Relaxed structures: amorphous B53H26Si14O7 at 2.177 g/cm³

A learned potential made each cell by melting and quenching, and DFT then relaxed it at 0 K.

A cell of the glass, at a fixed density (B66H32O9Si17), relaxed in r2SCAN+rVV10:
124
Lattice="10.1407 0 0 0 10.1407 0 0 0 10.1407" pbc="T T T"
B 3.712 4.804 0.077
B 4.195 3.124 0.205
H 0.807 6.086 0.237
H 9.693 7.79 0.197
Si 7.229 1.532 0.506
B 4.91 5.953 0.574
B 6.583 5.479 0.726
Si 8.29 7.787 0.693
Si 1.32 8.969 0.665
O 9.492 3.726 0.821
B 5.632 2.667 1.03
B 1.447 1.775 1.094
O 1.619 3.247 1.299
B 2.99 3.802 1.306
B 8.37 2.974 1.42
H 4.813 9.631 1.381
B 0.155 0.704 1.47
B 6.901 3.8 1.624
B 3.38 5.541 1.563
B 4.156 2.66 1.919
B 0.484 4.043 1.92
Si 1.914 6.993 1.855
H 6.107 7.619 1.889
H 7.476 0.778 2.031
B 5.881 6.459 1.997
B 8.621 1.424 2.176
H 3.571 1.708 2.298
H 8.371 5.338 2.312
B 7.15 5.355 2.32
B 0.585 5.659 2.571
Si 9.089 6.748 2.612
H 9.173 9.184 2.748
B 3.715 4.213 2.772
Si 4.517 9.19 2.772
H 2.142 0.05 2.936
B 9.605 0.147 2.916
B 1.207 0.789 2.856
B 5.652 2.842 2.865
B 4.5 5.795 2.942
O 0.122 3.201 3.161
B 8.831 2.85 3.295
B 3.049 7.923 3.307
H 4.332 0.483 3.432
B 6.703 4.129 3.435
B 6.076 5.716 3.595
O 3.884 6.747 3.837
B 8.751 1.3 4
B 1.028 2.167 3.969
B 5.038 4.317 3.968
Si 5.83 1.058 4.144
O 7.942 3.811 4.15
B 1.624 7.572 4.101
Si 6.3 8.863 4.187
B 3.073 3.985 4.277
B 0.981 5.741 4.272
B 0.219 0.668 4.361
H 6.267 6.4 4.54
Si 8.345 7.683 4.543
H 7.761 0.951 4.599
O 2.287 2.712 4.571
O 2.351 5.137 4.774
B 2.823 6.518 4.825
H 2.957 9.923 4.786
Si 0.259 8.757 4.918
B 9.918 1.906 5.319
B 8.444 4.425 5.455
B 10.074 5.149 5.516
B 4.451 4.003 5.614
B 3.605 9.745 5.749
B 8.597 6.132 5.845
B 5.203 8.948 5.848
B 5.107 0.563 6.028
H 5.331 3.26 5.988
B 9.72 3.43 6.03
Si 3.087 2.649 6.114
O 3.388 6.826 6.139
H 0.596 7.503 6.262
B 3.796 8.188 6.585
Si 9.96 0.238 6.652
H 7.38 2.589 6.739
B 10.102 6.539 6.655
H 1.885 3.581 6.787
B 3.603 0.915 6.932
B 8.146 3.489 6.891
B 0.745 4.192 6.98
Si 4.3 5.471 7.035
B 7.608 5.228 7.051
H 6.409 5.354 7.055
B 6.119 9.723 7.125
Si 8 9.111 7.331
H 1.641 9.334 7.35
B 2.803 9.484 7.269
B 8.46 6.939 7.365
B 5.298 8.22 7.459
H 5.915 7.225 7.661
B 5.171 0.929 7.788
H 2.125 6.205 7.848
B 9.633 3.28 7.95
B 1.04 5.746 7.864
H 5.663 1.928 8.208
H 9.746 2.129 8.238
B 9.879 6.858 8.313
B 3.805 8.559 8.324
B 3.705 0.187 8.533
B 8.156 4.116 8.467
H 0.169 7.927 8.614
B 0.843 4.223 8.678
B 5.244 9.513 8.65
H 5.794 4.224 8.988
B 8.57 5.796 9.016
H 7.382 3.43 9.053
H 1.752 3.584 9.071
H 3.299 7.819 9.109
H 3.144 5.159 9.255
H 3.856 2.479 9.417
B 0.271 5.662 9.418
Si 0.235 0.353 9.506
B 9.474 4.271 9.57
Si 8.132 9.783 9.561
H 5.814 9.375 9.693
O 7.602 6.304 10.048
H 4.863 6.864 9.957
Si 2.579 0.575 10.111
B 5.483 4.293 10.128

A cell of the glass, at a fixed density (B64H32O8Si17), relaxed in r2SCAN+rVV10:
121
Lattice="10.0468 0 0 0 10.0468 0 0 0 10.0468" pbc="T T T"
Si 0.794 3.016 0.003
B 4.091 9.619 0.15
B 8.065 1.226 0.157
Si 6.132 9.731 0.199
B 3.075 8.127 0.344
B 3.439 5.434 0.497
B 6.448 1.662 0.623
H 8.636 0.409 0.779
B 3.038 0.912 0.777
B 9.527 6.003 0.82
B 6.575 6.873 0.937
B 8.408 7.413 0.91
B 1.357 8.574 0.878
B 1.925 4.621 1.015
O 3.448 6.84 1.033
B 6.3 3.29 1.078
B 1.425 0.318 1.181
B 7.881 2.637 1.167
B 7.871 5.635 1.211
H 5.842 1.127 1.529
O 3.556 1.978 1.52
B 7.033 8.457 1.465
B 2.855 9.399 1.497
B 0.362 7.345 1.601
B 0.77 5.636 1.9
B 5.315 4.32 2.028
B 3.566 4.488 1.966
B 9.288 4.726 2.062
B 9.332 2.905 2.163
B 2.985 2.953 2.228
B 6.334 5.766 2.175
H 9.041 9.642 2.164
B 8.618 8.536 2.316
B 3.435 6.878 2.545
B 5.939 7.503 2.473
Si 0.636 1.358 2.717
O 4.534 7.841 2.819
H 4.741 0.059 2.927
B 6.131 3.091 2.997
B 3.956 9.23 2.981
B 7.974 2.493 3.137
O 3.47 5.557 3.097
O 1.947 2.588 3.185
B 7.91 5.268 3.165
B 0.956 6.825 3.178
O 2.332 7.494 3.2
B 7.063 8.632 3.232
B 2.324 8.924 3.244
H 5.506 2.148 3.356
B 6.112 4.738 3.493
B 0.016 8.209 3.484
B 9 3.891 3.584
H 6.475 9.654 3.554
O 8.021 1.243 3.739
B 8.457 7.911 3.934
B 0.938 9.714 4.017
B 7.377 3.808 4.121
O 8.062 6.443 4.11
B 2.711 5.101 4.319
B 1.109 5.516 4.29
Si 6.439 6.915 4.324
B 1.809 3.443 4.402
H 5.493 5.259 4.398
H 3.458 1.108 4.457
H 4.354 3.2 4.553
Si 7.581 0.17 4.842
B 0.091 4.093 4.778
Si 2.894 9.879 4.911
B 3.459 3.728 5.108
Si 9.498 9.021 5.377
H 0.187 1.762 5.671
B 0.765 2.801 5.712
B 0.156 5.581 5.666
H 9.376 6.402 5.741
B 1.915 6.142 5.843
H 2.037 7.335 5.848
B 3.499 5.245 5.893
H 4.544 5.896 5.874
B 2.402 2.67 6.059
Si 7.006 4.031 6.136
H 5.542 4.093 6.109
H 2.768 1.581 6.356
Si 5.537 7.189 6.434
Si 5.947 0.533 6.517
B 9.993 4.114 6.504
B 3.378 3.826 6.836
Si 4.19 9.027 6.754
H 9.037 3.825 7.131
B 0.913 5.311 7.21
H 1.417 0.258 7.3
B 1.578 3.683 7.273
B 2.571 5.33 7.288
Si 8.522 7.985 7.333
Si 7.198 5.984 7.539
H 4.219 3.44 7.554
H 9.419 1.183 7.83
Si 6.874 2.465 7.839
H 0.311 5.771 8.119
H 3.083 5.974 8.14
H 9.7 7.714 8.168
Si 7.341 9.796 8.244
H 1.459 3.113 8.347
B 1.819 0.065 8.402
H 1.253 6.901 8.407
H 3.934 1.522 8.477
B 8.466 1.48 8.491
B 3.377 9.117 8.636
Si 1.619 8.176 8.968
B 3.275 0.759 9.09
H 4.669 3.251 9.363
B 5.784 2.898 9.509
H 9.612 9.671 9.517
B 8.844 2.768 9.618
H 4.18 5.25 9.644
H 9.759 5.688 9.741
B 1.663 1.202 9.753
Si 7.477 4.279 9.801
B 0.697 9.772 9.761
H 2.241 5.243 9.945
H 8.582 7.818 9.853
H 5.93 6.799 9.984

A cell of the glass, at a fixed density (B66H32O9Si18), relaxed in r2SCAN+rVV10:
125
Lattice="10.2097 0 0 0 10.2097 0 0 0 10.2097" pbc="T T T"
Si 1.504 4.733 0.267
H 8.707 2.882 0.391
H 4.089 4.182 0.373
B 4.573 0.072 0.507
Si 4.156 8.216 0.512
H 5.726 0.292 0.724
B 7.895 3.715 0.728
B 5.192 4.499 0.701
B 5.827 7.083 0.817
H 9.718 6.948 0.88
B 3.092 0.941 0.987
H 6.066 2.046 0.973
B 8.601 6.548 0.998
H 2.228 0.111 1.078
B 6.313 3.188 1.079
B 7.4 7.72 1.421
Si 9.231 1.089 1.655
B 8.511 4.974 1.734
Si 2.2 7.743 1.773
B 5.215 5.771 1.982
B 1.793 5.736 2.074
H 2.79 3.161 2.191
Si 0.168 4.48 2.189
Si 8.348 9.269 2.246
H 2.686 4.969 2.349
B 4.158 0.798 2.43
B 2.829 1.966 2.385
B 7.369 3.764 2.387
B 5.668 4.114 2.402
H 4.147 6.022 2.426
B 6.295 6.97 2.528
H 5.24 1.22 2.64
B 7.945 6.468 2.578
H 3.84 9.995 2.934
H 1.855 1.536 3.129
Si 0.385 2.36 3.056
O 9.597 8.609 3.1
H 7.801 2.982 3.176
B 6.713 5.338 3.202
H 5.84 7.732 3.3
O 4.869 3.497 3.365
B 0.777 5.834 3.524
B 3.722 2.874 3.575
Si 9.396 7.075 3.703
B 2.076 8.441 3.688
H 7.13 9.34 3.702
H 6.799 1.66 4.334
H 9.52 0.038 4.5
B 1.699 6.956 4.453
O 3.01 3.164 4.714
B 0.552 4.725 4.709
B 3.304 6.76 4.746
O 3.863 5.485 4.825
B 2.265 9.605 4.839
H 2.116 0.571 4.873
H 9.008 2.455 4.86
B 6.614 5.349 4.923
O 4.345 7.742 4.864
B 3.856 9.15 4.912
B 7.266 9.509 4.928
B 0.013 2.883 5.008
O 4.686 10.168 5.104
B 7.14 1.115 5.333
B 1.175 8.358 5.288
B 8.78 0.006 5.424
B 3.076 4.344 5.445
O 8.8 7.213 5.384
H 0.073 8.667 5.366
H 0.819 2.223 5.581
B 5.191 5.467 5.707
B 5.387 7.252 5.837
B 5.902 10.107 5.788
B 8.739 1.689 5.916
B 8.188 8.489 5.943
B 9.954 4.436 6.028
Si 8.292 5.595 6.008
B 1.456 5.139 6.101
B 1.955 7.006 6.144
B 6.464 8.494 6.128
H 6.992 3.402 6.639
H 0.614 0.6 6.672
B 7.363 2.278 6.767
Si 2.422 8.97 6.803
B 9.661 0.621 6.858
B 6.104 1.181 6.888
H 5.051 1.736 6.952
B 4.417 4.558 7.036
B 2.687 4.439 7.12
B 4.825 6.288 7.292
B 3.228 7.188 7.414
B 9.003 9.252 7.439
B 1.843 5.983 7.501
B 7.426 8.471 7.533
B 8.841 2.005 7.583
H 4.982 3.685 7.589
B 6.138 9.709 7.556
O 8.144 5.986 7.655
H 9.916 8.518 7.705
Si 2.621 0.838 7.865
Si 1.764 2.935 7.87
Si 9.797 3.661 7.882
B 3.44 5.621 8.105
B 7.338 1.313 8.273
B 8.989 0.531 8.447
O 5.845 6.381 8.366
B 7.233 7.041 8.366
B 7.621 9.756 8.622
H 1.492 0.269 8.721
B 9.048 5.318 8.736
H 6.492 3.696 8.804
B 3.053 8.32 8.762
Si 4.503 9.666 8.76
Si 0.58 6.284 8.991
H 6.851 1.761 9.243
H 4.502 2.185 9.33
H 3.556 5.534 9.285
B 3.824 1.239 9.591
B 6.079 5.809 9.789
H 7.42 9.454 9.753
B 6.576 4.167 9.877
Si 1.335 8.352 9.894
Si 0.142 0.485 9.964
Si 1.853 2.331 10.113
B 8.04 5.251 10.105
B 7.35 6.939 10.085

A cell of the glass, at a fixed density (B64H32O8Si17), relaxed in r2SCAN+rVV10:
121
Lattice="10.0468 0 0 0 10.0468 0 0 0 10.0468" pbc="T T T"
Si 7.67 5.043 0.128
B 7.925 7.181 0.09
B 6.421 8.002 0.314
Si 2.665 9.76 0.396
B 9.235 8.329 0.641
H 0.895 5.65 0.706
Si 3.266 7.579 0.66
Si 5 2.614 0.785
H 0.514 2.946 0.753
B 6.597 9.636 0.85
H 1.98 6.958 0.959
B 8.361 10.012 1.012
Si 5.237 6.64 1.206
H 0.066 7.938 1.335
B 7.717 8.427 1.365
H 3.307 4.243 1.47
H 5.778 0.023 1.599
B 0.719 3.355 1.845
B 0.998 5.185 1.785
Si 3.377 1.325 1.857
Si 6.847 3.558 1.9
H 8.593 5 1.951
B 2.348 4.151 2.183
O 8.176 2.404 2.264
B 8.411 0.943 2.371
H 0.264 0.841 2.488
B 9.569 4.623 2.486
H 7.695 8.181 2.51
H 1.633 8.563 2.594
H 4.022 0.386 2.789
B 2.118 2.575 2.763
B 0.558 1.886 3.031
B 9.322 3.045 2.973
H 7.682 6.341 2.996
B 2.03 5.576 3.116
H 2.842 6.43 3.116
B 0.393 5.871 3.224
H 4.499 2.509 3.305
Si 6.246 6.103 3.288
H 9.774 6.934 3.37
H 9.394 9.061 3.37
H 8.231 0.568 3.484
Si 0.599 8.368 3.643
B 6.291 4.12 3.735
H 4.941 9.953 3.948
B 2.41 3.933 4.045
H 3.796 8.064 4.06
H 7.089 8.968 4.145
B 4.863 3.231 4.17
B 9.555 4.317 4.269
B 1.581 2.114 4.397
B 9.91 2.406 4.504
B 1.126 5.145 4.566
O 3.738 4.071 4.677
B 7.236 7.906 4.669
B 4.348 7.28 4.778
H 8.349 7.572 4.927
B 6.356 3.064 5.02
B 4.74 0.317 5.059
H 9.126 1.778 5.127
B 5.956 6.965 5.12
B 0.934 3.584 5.196
B 7.029 4.782 5.174
O 8.505 4.894 5.174
B 5.367 1.855 5.418
O 3.469 6.343 5.411
Si 2.744 0.828 5.485
Si 1.684 8.69 5.632
B 4.108 5.055 5.801
H 8.623 9.89 5.82
B 5.725 5.567 6.14
B 0.971 5.815 6.067
Si 5.504 8.82 6.058
H 0.005 6.471 6.31
B 2.379 6.898 6.287
B 6.442 2.474 6.717
B 0.81 4.147 6.847
B 4.706 2.25 6.896
H 8.324 6.941 6.909
B 8.521 9.525 6.945
B 6.668 4.332 6.987
Si 8.734 4.48 6.957
O 3.33 4.564 6.952
H 0.719 8.391 7.068
O 0.038 1.662 7.431
B 2.968 1.802 7.376
O 7.647 1.833 7.36
B 2.05 5.244 7.424
B 1.303 2.528 7.469
B 8.895 2.623 7.464
Si 3.749 8.043 7.518
B 6.979 9.045 7.519
B 8.315 7.898 7.607
B 3.801 3.43 7.748
B 9.821 8.757 7.761
B 5.539 3.329 7.904
B 9.577 0.383 8.047
Si 5.639 6.454 7.979
B 7.763 0.572 8.126
B 2.436 6.695 8.132
Si 3.473 0.132 8.371
B 1.254 3.937 8.469
H 1.589 7.423 8.505
B 6.878 7.8 8.704
B 2.492 2.856 8.799
B 6.223 4.621 8.839
O 5.04 0.246 8.891
H 0.024 6.735 9.044
B 3.86 6.674 9.002
Si 9.455 4.136 9.059
B 9.367 7.693 9.08
B 6.215 9.574 9.136
B 4.684 3.769 9.301
B 9.986 9.384 9.414
B 8.954 0.771 9.596
B 4.903 5.433 9.642
H 9.42 1.846 9.8
B 7.3 0.731 9.859
H 2.521 2.328 9.861
H 6.846 1.847 10.003
H 1.041 9.649 9.967

A cell of the glass, at a fixed density (B66H32O9Si17), relaxed in r2SCAN+rVV10:
124
Lattice="10.1407 0 0 0 10.1407 0 0 0 10.1407" pbc="T T T"
O 9.817 3.482 0.132
Si 4.896 9.29 0.053
B 2.115 2.973 0.269
B 3.534 6.011 0.376
B 2.059 4.916 0.453
B 4.922 3.036 0.643
B 5.011 4.862 0.591
B 3.391 7.905 0.615
B 1.244 9.815 0.601
B 9.532 9.794 0.624
O 0.807 5.69 0.723
H 5.865 2.327 0.832
O 6.18 5.574 0.777
O 7.83 7.228 1.024
B 0.393 8.346 1.026
B 7.425 5.793 1.123
B 3.429 2.402 1.178
H 3.619 1.306 1.548
H 7.818 2.2 1.504
O 1.819 0.387 1.618
B 9.686 3.656 1.631
Si 6.374 9.981 1.75
B 2.382 3.696 1.788
B 4.041 6.967 1.831
B 8.335 9.984 1.847
B 3.542 5.195 1.856
H 5.212 7.12 1.858
B 8.379 4.77 1.984
B 0.062 5.276 1.954
B 4.1 3.622 2.13
B 7.584 8.332 2.135
B 8.264 3 2.239
B 9.183 8.791 2.622
B 0.951 3.848 2.665
B 0.418 7.772 2.71
O 0.241 6.333 2.94
B 3.288 8.182 2.861
H 5.739 0.308 3.03
H 6.091 3.954 2.963
H 7.119 7.914 3.132
H 4.139 8.999 3.066
Si 1.771 0.403 3.226
B 7.251 4.034 3.163
B 9.836 2.585 3.294
O 0.183 1.187 3.366
B 3.797 6.27 3.4
H 6.716 6.141 3.465
B 9.262 0.104 3.558
B 1.039 5.331 3.635
B 7.767 5.586 3.585
B 1.744 8.597 3.622
O 2.861 1.393 3.849
B 8.052 2.713 3.934
Si 3.827 2.763 3.888
H 4.878 6.14 3.901
H 8.606 6.325 3.913
B 10.124 8.726 4.044
H 7.273 1.695 4.1
B 2.524 5.677 4.274
H 8.49 0.349 4.424
B 0.524 3.798 4.374
B 2.8 7.41 4.444
H 6.676 8.897 4.538
B 7.85 4.208 4.803
Si 5.839 1.938 4.901
B 9.239 3.156 5.021
B 2.938 4.176 4.975
H 3.838 7.866 5.146
H 6.411 6.199 5.232
B 1.405 4.852 5.289
B 9.651 7.843 5.448
H 9.817 6.618 5.45
B 6.547 8.592 5.689
H 3.769 0.003 5.808
H 0.834 1.379 5.807
Si 1.454 7.843 5.935
H 9.274 2.493 5.997
B 6.772 6.894 6.136
B 8.074 8.06 6.087
Si 5.667 0.107 6.325
Si 6.294 3.734 6.251
H 1.071 5.382 6.308
Si 4.77 7.03 6.313
Si 4.169 4.679 6.387
Si 8.178 5.308 6.421
H 3.867 1.871 6.474
H 2.186 9.197 6.618
B 3.837 0.71 6.815
H 7.935 0.377 6.869
B 1.072 1.376 6.972
B 7.486 9.412 7.058
H 0.44 3.762 7.181
H 6.26 6.599 7.219
H 4.302 7.927 7.421
Si 9.557 8.527 7.428
B 2.241 0.155 7.461
B 0.968 2.908 7.795
B 0.519 0.023 7.93
H 8.875 1.778 8.037
B 3.598 4.208 8.224
B 10.019 1.597 8.262
Si 1.595 6.998 8.33
H 6.276 1.467 8.402
Si 6.459 2.948 8.418
B 8.738 5.423 8.382
H 7.564 5.737 8.603
H 5.115 6.221 8.57
B 9.7 6.82 8.618
H 6.746 7.327 8.755
Si 3.674 0.687 8.892
B 2.113 3.642 8.914
Si 6.783 8.817 8.872
B 2.657 5.437 9.011
B 4.396 5.452 9.107
B 1.778 9.793 9.087
B 4.943 3.803 9.283
B 8.783 4.015 9.329
O 7.767 3.155 9.364
B 3.605 2.637 9.496
B 0.339 0.635 9.606
B 0.659 2.605 9.568
Si 8.772 8.001 9.948
B 0.545 6.984 10.119
B 1.883 8.248 10.057

A cell of the glass, at a fixed density (B63H31O8Si17), relaxed in r2SCAN+rVV10:
119
Lattice="10.017 0 0 0 10.017 0 0 0 10.017" pbc="T T T"
Si 5.711 0.291 0.128
B 2.828 1.134 0.305
B 7.896 2.673 0.418
B 1.814 2.898 0.364
O 8.584 3.849 0.491
Si 2.78 7.696 0.487
B 3.625 2.689 0.589
Si 4.006 5.703 0.606
H 9.554 0.721 0.685
B 0.151 7.227 0.777
H 0.112 8.405 1.03
H 6.924 0.52 1.116
B 7.297 5.802 1.132
O 7.445 8.318 1.15
O 1.521 6.71 1.24
B 2.729 9.853 1.431
B 9.174 1.408 1.553
O 1.226 3.414 1.623
B 9.007 6.303 1.606
B 7.447 1.567 1.666
B 8.486 4.557 1.72
Si 4.561 9.005 1.728
H 1.681 9.433 1.832
B 7.626 7.226 2.027
B 6.423 2.863 2.069
B 6.722 4.528 2.095
B 0.079 2.663 2.335
Si 4.495 2.826 2.342
Si 1.467 5.168 2.269
B 4.4 5.904 2.582
B 8.309 0.617 2.848
B 6.203 6.258 2.756
B 9.669 5.363 2.86
H 7.973 9.511 2.932
B 4.911 7.506 2.98
B 9.97 1.083 3.117
Si 3.459 0.807 3.218
B 9.168 3.813 3.22
B 8.982 6.995 3.221
H 0.713 0.187 3.268
B 7.344 3.662 3.36
B 7.185 1.873 3.488
B 3.013 5.341 3.507
H 2.524 7.895 3.515
H 9.722 7.893 3.498
B 4.377 4.326 3.615
B 3.335 7.037 3.754
H 9.223 5.956 3.987
B 7.4 6.818 4.036
B 10.011 2.521 4.075
B 6.401 4.887 4.185
Si 5.652 0.962 4.355
B 8.745 1.352 4.361
Si 5.522 8.718 4.436
B 8.375 3.047 4.538
O 7.107 8.074 4.828
H 0.846 2.715 4.87
H 2.509 3.353 4.935
B 3.206 4.306 4.861
O 7.34 5.691 5.086
H 1.315 5.98 5.092
B 2.517 5.974 5.062
B 4.998 4.142 5.225
H 8.725 0.63 5.305
Si 2.582 0.137 5.368
H 8.194 3.532 5.608
H 2.728 1.745 5.869
H 5.303 6.781 6.09
H 9.857 6.61 6.203
Si 5.435 2.382 6.269
B 7.438 8.008 6.276
Si 4.273 8.932 6.348
B 7.435 6.122 6.49
H 0.778 3.721 6.607
Si 3.855 5.011 6.661
H 7.471 0.629 6.792
B 8.912 6.962 6.838
Si 2.964 7.074 6.75
Si 0.709 9.435 6.82
B 6.08 7.057 6.946
B 2.659 2.016 7.132
H 8.814 2.36 7.111
H 0.232 1.023 7.193
B 8.913 8.629 7.162
B 5.985 8.671 7.344
B 7.467 9.57 7.358
B 1.37 3.169 7.471
Si 7.432 2.252 7.559
B 1.205 1.505 7.828
B 4.142 2.141 7.843
B 3.115 3.703 7.949
B 8.297 5.709 7.943
B 6.585 5.758 7.948
H 5.874 4.819 7.976
H 8.974 4.746 8.07
H 3.17 9.731 8.248
Si 1.596 7.954 8.447
B 2.967 0.868 8.521
B 8.899 7.346 8.626
B 6.023 7.454 8.688
B 6.649 9.224 8.817
B 8.355 9.165 8.757
B 0.645 2.623 8.948
B 1.625 4.072 8.946
H 1.012 5.082 8.979
H 9.522 2.714 9.062
O 7.376 2.267 9.172
B 4.453 3.203 9.18
O 0.22 7.19 9.205
H 4.946 7.429 9.175
H 5.498 3.722 9.264
H 9.028 9.937 9.328
B 7.337 6.329 9.425
B 1.395 1.14 9.496
B 4.343 1.551 9.551
H 0.778 0.161 9.724
B 3.073 4.1 9.797
B 7.466 8.002 9.771
H 5.307 5.606 9.994
